Relaxed surfaces of RuZn3H (Imma)

Miller indices refer to the conventional cell with roughly a = 5.4 Å, b = 7.8 Å, c = 5.4 Å. A slab's termination, or an adsorbate's site, needn't be the most stable one. Unless it was free, the lattice is the bulk crystal's, which may come from another functional.

A (011) slab with C added as an adsorbate (1 C, 4 H, 4 Ru and 12 Zn atoms), relaxed in RPBE with the first 12 atoms held:
21
Lattice="5.4231 0 0 2.7115 4.9359 0 0 0 23.5422" pbc="T T F"
H 2.847 3.064 5.67
Zn 1.5 0.633 7.02
Zn 4.194 0.634 7.018
Zn 5.558 3.102 6.96
Ru 2.847 3.065 7.298
Zn 2.846 4.694 9.275
Zn 1.447 2.352 9.372
Zn 4.246 2.352 9.373
Ru 5.558 4.829 9.476
H 1.491 0.582 10.521
H 4.203 0.58 10.521
Ru 5.558 1.27 11.566
Zn 4.248 3.722 11.725
Zn 6.865 3.761 11.673
Zn 2.849 1.467 11.842
Zn 4.265 0.414 13.947
Zn 1.512 0.467 13.868
Zn 5.752 2.906 13.972
Ru 3.01 3.037 14.093
C 4.093 2.132 15.119
H 7.403 3.809 15.154

A (011) slab with C added as an adsorbate (1 C, 4 H, 4 Ru and 12 Zn atoms), relaxed in RPBE with the first 12 atoms held:
21
Lattice="5.4231 0 0 2.7115 4.9359 0 0 0 23.5422" pbc="T T F"
H 2.847 3.064 5.67
Zn 1.5 0.633 7.02
Zn 4.194 0.634 7.018
Zn 5.558 3.102 6.96
Ru 2.847 3.065 7.298
Zn 2.846 4.694 9.275
Zn 1.447 2.352 9.372
Zn 4.246 2.352 9.373
Ru 5.558 4.829 9.476
H 1.491 0.582 10.521
H 4.203 0.58 10.521
Ru 5.558 1.27 11.566
Zn 4.278 3.709 11.732
Zn 6.933 3.727 11.708
Zn 2.863 1.409 11.793
Zn 1.643 0.369 13.85
Zn 4.358 0.456 13.992
Zn 5.77 2.773 14.006
Ru 3.163 2.783 14.083
C 7.381 3.655 15.027
H 4.197 2.208 15.249

A (011) slab with C added as an adsorbate (1 C, 4 H, 4 Ru and 12 Zn atoms), relaxed in RPBE with the first 12 atoms held:
21
Lattice="5.4231 0 0 2.7115 4.9359 0 0 0 23.5422" pbc="T T F"
H 2.847 3.064 5.67
Zn 1.5 0.633 7.02
Zn 4.194 0.634 7.018
Zn 5.558 3.102 6.96
Ru 2.847 3.065 7.298
Zn 2.846 4.694 9.275
Zn 1.447 2.352 9.372
Zn 4.246 2.352 9.373
Ru 5.558 4.829 9.476
H 1.491 0.582 10.521
H 4.203 0.58 10.521
Ru 5.558 1.27 11.566
Zn 4.096 3.656 11.931
Zn 6.811 3.828 11.891
Zn 2.948 1.198 12.106
C 1.114 1.956 13.064
Ru 2.357 2.739 14.245
Zn 1.043 0.151 14.426
Zn 3.843 0.302 14.6
Zn 5.039 2.766 14.635
H 2.144 2.639 15.857

A (011) slab with C added as an adsorbate (1 C, 4 H, 4 Ru and 12 Zn atoms), relaxed in RPBE with the first 12 atoms held:
21
Lattice="5.4231 0 0 2.7115 4.9359 0 0 0 23.5422" pbc="T T F"
H 2.847 3.064 5.67
Zn 1.5 0.633 7.02
Zn 4.194 0.634 7.018
Zn 5.558 3.102 6.96
Ru 2.847 3.065 7.298
Zn 2.846 4.694 9.275
Zn 1.447 2.352 9.372
Zn 4.246 2.352 9.373
Ru 5.558 4.829 9.476
H 1.491 0.582 10.521
H 4.203 0.58 10.521
Ru 5.558 1.27 11.566
Zn 4.244 3.782 11.717
Zn 6.877 3.782 11.719
Zn 2.847 1.409 11.876
Ru 2.853 3.129 13.834
Zn 5.565 2.838 13.9
Zn 1.459 0.323 14.399
Zn 4.252 0.33 14.389
C 2.854 1.652 15.14
H 2.858 1.783 16.233

A (011) slab (4 H, 4 Ru and 12 Zn atoms), relaxed in RPBE with the first 12 atoms held:
20
Lattice="5.4231 0 0 2.7115 4.9359 0 0 0 23.5422" pbc="T T F"
H 2.847 3.064 5.67
Zn 1.5 0.633 7.02
Zn 4.194 0.634 7.018
Zn 5.558 3.102 6.96
Ru 2.847 3.065 7.298
Zn 2.846 4.694 9.275
Zn 1.447 2.352 9.372
Zn 4.246 2.352 9.373
Ru 5.558 4.829 9.476
H 1.491 0.582 10.521
H 4.203 0.58 10.521
Ru 5.558 1.27 11.566
Zn 4.246 3.747 11.68
Zn 6.868 3.748 11.679
Zn 2.845 1.405 11.776
Ru 2.839 3.039 13.756
Zn 1.47 0.536 14.031
Zn 4.205 0.546 14.034
Zn 5.555 3.009 14.094
H 2.818 3.046 15.386
